Relaxed point defects in ErAl3 (Pm-3m)

Each is one defect in a periodic cell, named by the atoms that it adds and removes. Nearby atoms may have rearranged, and its site needn't be the most stable one. Unless it was free, the lattice is the bulk crystal's, which may come from another functional.

One interstitial H atom (Al6Er2H), relaxed in r2SCAN with the lattice free:
9
Lattice="-4.2646 0.0008 -4.2008 -0.0008 4.2646 -4.2008 0.0008 -4.2646 -4.2008" pbc="T T T"
Er -4.251 0.03 -8.328
Al -2.189 -4.186 -6.302
Al -0.036 -2.033 -6.302
H -3.682 -0.539 -6.302
Al -1.997 0.118 -6.302
Al -0.075 2.039 -6.302
Er -4.251 0.03 -4.275
Al -2.116 -2.105 -4.161
Al -2.117 2.159 -4.241
